Relaxed structures from a DFT study of AlH3(N(CH3)3) adsorbed on Al-terminated RuAl(100) precovered with 2.5 acac per nm²

They can include metastable forms and reference structures, such as a clean host or a free molecule. Learned potentials proposed many of the starting structures, and made any amorphous part.

A slab (Al73C23H40NO8Ru54), relaxed in rev-vdW-DF2 with the first 72 atoms held:
199
Lattice="12.6974 0 0 0 12.6974 0 0 0 30" pbc="T T F"
Al 0 0 6
Al 4.233 0 6
Al 8.465 0 6
Al 2.116 2.116 6
Al 6.349 2.116 6
Al 10.581 2.116 6
Al 0 4.233 6
Al 4.233 4.233 6
Al 8.465 4.233 6
Al 2.116 6.349 6
Al 6.349 6.349 6
Al 10.581 6.349 6
Al 0 8.465 6
Al 4.233 8.465 6
Al 8.465 8.465 6
Al 2.116 10.581 6
Al 6.349 10.581 6
Al 10.581 10.581 6
Ru 2.116 0 7.496
Ru 6.349 0 7.496
Ru 10.581 0 7.496
Ru 0 2.116 7.496
Ru 4.233 2.116 7.496
Ru 8.465 2.116 7.496
Ru 2.116 4.233 7.496
Ru 6.349 4.233 7.496
Ru 10.581 4.233 7.496
Ru 0 6.349 7.496
Ru 4.233 6.349 7.496
Ru 8.465 6.349 7.496
Ru 2.116 8.465 7.496
Ru 6.349 8.465 7.496
Ru 10.581 8.465 7.496
Ru 0 10.581 7.496
Ru 4.233 10.581 7.496
Ru 8.465 10.581 7.496
Al 0 0 8.993
Al 4.233 0 8.993
Al 8.465 0 8.993
Al 2.116 2.116 8.993
Al 6.349 2.116 8.993
Al 10.581 2.116 8.993
Al 0 4.233 8.993
Al 4.233 4.233 8.993
Al 8.465 4.233 8.993
Al 2.116 6.349 8.993
Al 6.349 6.349 8.993
Al 10.581 6.349 8.993
Al 0 8.465 8.993
Al 4.233 8.465 8.993
Al 8.465 8.465 8.993
Al 2.116 10.581 8.993
Al 6.349 10.581 8.993
Al 10.581 10.581 8.993
Ru 2.116 0 10.489
Ru 6.349 0 10.489
Ru 10.581 0 10.489
Ru 0 2.116 10.489
Ru 4.233 2.116 10.489
Ru 8.465 2.116 10.489
Ru 2.116 4.233 10.489
Ru 6.349 4.233 10.489
Ru 10.581 4.233 10.489
Ru 0 6.349 10.489
Ru 4.233 6.349 10.489
Ru 8.465 6.349 10.489
Ru 2.116 8.465 10.489
Ru 6.349 8.465 10.489
Ru 10.581 8.465 10.489
Ru 0 10.581 10.489
Ru 4.233 10.581 10.489
Ru 8.465 10.581 10.489
Al 8.476 0.011 11.978
Al 12.695 0.007 11.987
Al 2.108 2.084 11.957
Al 6.362 2.123 11.958
Al 10.586 2.114 11.976
Al 4.256 4.25 11.956
Al 8.47 4.226 11.994
Al 12.666 4.221 11.967
Al 6.347 6.341 11.976
Al 10.569 6.343 11.958
Al 2.132 6.368 11.972
Al 0.011 8.481 11.956
Al 4.226 8.465 11.963
Al 8.457 8.462 11.954
Al 2.106 10.576 11.993
Al 6.342 10.574 11.962
Al 10.588 10.595 11.966
Al 4.229 12.687 11.959
Ru 2.105 4.214 13.41
Ru 0.039 2.131 13.541
Ru 4.219 2.139 13.46
Ru 8.468 2.116 13.546
Ru 0.018 6.333 13.467
Ru 4.23 6.336 13.535
Ru 8.448 6.33 13.539
Ru 6.346 8.437 13.517
Ru 2.111 8.454 13.546
Ru 10.581 8.494 13.477
Ru 4.205 10.579 13.539
Ru 8.48 10.603 13.52
Ru 12.688 10.608 13.549
Ru 2.1 12.696 13.543
Ru 6.371 12.693 13.517
Ru 10.589 12.678 13.542
Ru 10.59 4.239 13.557
Ru 6.352 4.25 13.55
Al 4.231 0.032 14.734
Al 6.326 2.126 14.742
Al 10.599 6.383 14.734
Al 8.479 8.468 14.737
Al 12.687 8.453 14.739
Al 6.349 10.564 14.748
Al 10.61 2.105 14.755
Al 4.18 4.239 14.833
Al 4.223 8.443 14.767
Al 0.005 0.024 14.948
Al 8.486 0.005 14.944
Al 2.143 2.131 14.922
Al 2.107 6.278 14.933
Al 10.58 10.584 14.937
Al 8.463 4.221 14.957
Al 0.048 4.253 14.959
Al 6.33 6.327 14.954
Al 2.075 10.581 14.953
O 2.46 2.354 16.689
O 0.532 4.558 16.659
O 10.425 10.547 16.747
O 0.081 0.076 16.783
O 8.497 4.265 16.803
C 1.679 5.397 16.838
O 6.418 6.325 16.793
O 2.008 10.593 16.789
O 8.403 12.648 16.763
C 3.262 3.337 17.136
H 5.036 2.1 17.163
C 2.926 4.683 17.19
H 0.516 7.126 17.458
H 3.706 5.321 17.626
H 6.576 8.836 17.596
C 7.16 6.795 17.737
C 4.52 2.837 17.808
H 11.049 4.593 17.756
C 8.943 5.002 17.765
C 1.33 6.489 17.849
H 4.473 10.661 17.781
C 2.426 11.238 17.83
C 0.707 0.389 17.858
C 8.78 0.025 17.988
H 0.286 2.472 17.985
C 10.54 10.91 17.971
H 5.216 3.646 18.071
H 2.194 7.141 18.065
C 8.354 6.207 18.187
H 8.049 2.007 18.311
H 12.505 10.141 18.267
C 10.185 4.506 18.446
C 6.666 8.059 18.378
C 1.827 12.385 18.356
C 3.634 10.646 18.501
C 0.16 1.566 18.608
C 9.785 11.934 18.572
H 4.247 2.293 18.731
H 10.079 3.435 18.677
H 3.444 9.585 18.735
C 8.026 1.028 18.818
H 11.778 1.416 18.772
H 0.965 6.045 18.798
H 5.656 7.882 18.779
H 11.209 9.065 18.811
C 11.531 10.121 18.78
H 6.964 0.733 18.869
H 8.845 6.71 19.02
H 7.321 8.421 19.181
H 2.273 0.089 19.266
H 10.416 5.062 19.364
H 3.928 11.18 19.413
H 0.662 1.72 19.573
H 9.975 12.11 19.631
H 2.631 4.3 19.749
H 5.117 5.631 19.697
H 8.416 1.124 19.839
H 11.642 10.496 19.805
H 2.75 6.6 20.512
C 2.526 3.974 20.793
H 2.967 2.974 20.902
H 1.454 3.936 21.054
Al 5.235 5.007 21.173
H 5.653 3.455 21.293
C 2.657 6.272 21.554
N 3.241 4.916 21.69
H 1.591 6.261 21.838
H 3.205 6.965 22.205
H 5.78 5.999 22.322
C 3.122 4.458 23.092
H 3.576 3.463 23.185
H 2.061 4.406 23.391
H 3.656 5.157 23.747

A slab (Al73C23H40NO8Ru54), relaxed in rev-vdW-DF2 with the first 72 atoms held:
199
Lattice="12.6974 0 0 0 12.6974 0 0 0 32.5" pbc="T T F"
Al 0 0 6
Al 4.233 0 6
Al 8.465 0 6
Al 2.116 2.116 6
Al 6.349 2.116 6
Al 10.581 2.116 6
Al 0 4.233 6
Al 4.233 4.233 6
Al 8.465 4.233 6
Al 2.116 6.349 6
Al 6.349 6.349 6
Al 10.581 6.349 6
Al 0 8.465 6
Al 4.233 8.465 6
Al 8.465 8.465 6
Al 2.116 10.581 6
Al 6.349 10.581 6
Al 10.581 10.581 6
Ru 2.116 0 7.496
Ru 6.349 0 7.496
Ru 10.581 0 7.496
Ru 0 2.116 7.496
Ru 4.233 2.116 7.496
Ru 8.465 2.116 7.496
Ru 2.116 4.233 7.496
Ru 6.349 4.233 7.496
Ru 10.581 4.233 7.496
Ru 0 6.349 7.496
Ru 4.233 6.349 7.496
Ru 8.465 6.349 7.496
Ru 2.116 8.465 7.496
Ru 6.349 8.465 7.496
Ru 10.581 8.465 7.496
Ru 0 10.581 7.496
Ru 4.233 10.581 7.496
Ru 8.465 10.581 7.496
Al 0 0 8.993
Al 4.233 0 8.993
Al 8.465 0 8.993
Al 2.116 2.116 8.993
Al 6.349 2.116 8.993
Al 10.581 2.116 8.993
Al 0 4.233 8.993
Al 4.233 4.233 8.993
Al 8.465 4.233 8.993
Al 2.116 6.349 8.993
Al 6.349 6.349 8.993
Al 10.581 6.349 8.993
Al 0 8.465 8.993
Al 4.233 8.465 8.993
Al 8.465 8.465 8.993
Al 2.116 10.581 8.993
Al 6.349 10.581 8.993
Al 10.581 10.581 8.993
Ru 2.116 0 10.489
Ru 6.349 0 10.489
Ru 10.581 0 10.489
Ru 0 2.116 10.489
Ru 4.233 2.116 10.489
Ru 8.465 2.116 10.489
Ru 2.116 4.233 10.489
Ru 6.349 4.233 10.489
Ru 10.581 4.233 10.489
Ru 0 6.349 10.489
Ru 4.233 6.349 10.489
Ru 8.465 6.349 10.489
Ru 2.116 8.465 10.489
Ru 6.349 8.465 10.489
Ru 10.581 8.465 10.489
Ru 0 10.581 10.489
Ru 4.233 10.581 10.489
Ru 8.465 10.581 10.489
Al 2.112 2.116 11.956
Al 6.354 2.114 11.954
Al 10.583 2.114 11.971
Al 4.235 4.236 11.955
Al 8.467 4.236 11.968
Al 12.692 4.233 11.955
Al 2.119 6.358 11.953
Al 6.351 6.359 11.959
Al 10.572 6.352 11.962
Al 4.226 8.47 11.981
Al 8.457 8.457 11.99
Al 12.691 8.475 11.977
Al 2.121 10.575 11.979
Al 6.352 10.572 11.978
Al 10.584 10.585 11.987
Al 4.233 12.688 11.952
Al 8.472 12.693 11.96
Al 12.694 12.691 11.958
Ru 10.586 0.008 13.528
Ru 4.233 2.12 13.527
Ru 8.486 2.139 13.527
Ru 12.682 2.125 13.528
Ru 2.121 4.233 13.526
Ru 6.365 4.229 13.513
Ru 10.559 4.217 13.535
Ru 8.46 6.337 13.532
Ru 0 6.377 13.486
Ru 4.229 6.37 13.509
Ru 2.105 8.486 13.547
Ru 6.333 8.485 13.546
Ru 10.567 8.484 13.542
Ru 0.009 10.558 13.538
Ru 4.242 10.557 13.546
Ru 8.473 10.554 13.54
Ru 2.122 12.682 13.501
Ru 6.353 12.679 13.496
Al 12.683 4.272 14.734
Al 10.584 6.35 14.748
Al 0.007 12.681 14.74
Al 4.241 12.677 14.742
Al 8.47 12.693 14.736
Al 2.1 2.094 14.762
Al 6.371 2.097 14.75
Al 4.255 4.257 14.76
Al 2.109 6.37 14.752
Al 6.343 6.362 14.751
Al 10.581 2.111 14.945
Al 12.67 8.472 14.947
Al 2.126 10.582 14.933
Al 6.365 10.58 14.933
Al 10.589 10.593 14.931
Al 8.461 4.227 14.952
Al 4.208 8.472 14.962
Al 8.442 8.45 14.953
O 10.704 10.504 16.744
O 2.228 10.592 16.744
O 6.472 10.569 16.742
O 10.535 2.274 16.772
O 8.229 4.131 16.771
O 8.391 8.321 16.788
O 12.617 8.301 16.772
O 4.125 8.355 16.788
H 0.266 3.108 17.488
C 10.849 3.026 17.781
H 2.705 0.232 17.939
H 10.947 0.164 17.872
C 2.749 10.798 17.902
C 6.992 10.768 17.902
C 11.255 10.752 17.88
H 6.981 0.199 17.966
C 8.649 4.231 17.983
C 0.035 8.713 17.983
C 4.21 8.743 18.012
C 8.475 8.721 18.004
C 12.25 2.877 18.305
C 9.942 3.878 18.419
H 9.67 6.978 18.399
H 1.782 7.558 18.417
H 6.002 7.674 18.472
C 3.626 9.908 18.541
C 7.87 9.878 18.534
C 12.179 9.899 18.5
H 12.447 1.83 18.586
H 7.166 5.669 18.553
C 10.802 12.011 18.56
C 2.354 12.088 18.565
H 5.502 12.147 18.588
C 6.599 12.054 18.574
H 1.255 12.163 18.597
H 9.717 11.954 18.745
H 4.516 6.835 18.942
C 0.812 7.791 18.884
C 5 7.826 18.905
C 9.302 7.864 18.933
C 7.637 4.76 18.957
H 0.261 6.839 18.981
H 6.831 4.016 19.078
H 12.457 3.534 19.16
H 10.169 8.438 19.298
H 10.238 4.253 19.403
H 12.471 10.163 19.518
H 11.325 12.198 19.508
H 3.883 10.142 19.576
H 8.129 10.11 19.569
H 6.994 12.142 19.595
H 2.765 12.199 19.577
H 8.718 7.549 19.811
H 8.063 4.964 19.948
H 0.976 8.219 19.881
H 5.108 8.216 19.927
H 3.245 6.748 21.164
H 5.099 4.69 21.476
H 1.784 5.84 21.649
C 2.535 6.568 21.981
H 2.038 7.516 22.247
H 2.809 3.381 22.256
Al 4.122 4.215 22.666
H 5.018 7.112 22.738
N 3.256 6.027 23.157
C 4.315 6.976 23.571
H 3.874 7.949 23.846
H 1.531 5.104 23.954
H 4.814 3.844 24.072
C 2.304 5.813 24.272
H 4.856 6.559 24.43
H 1.832 6.767 24.565
H 2.844 5.391 25.129
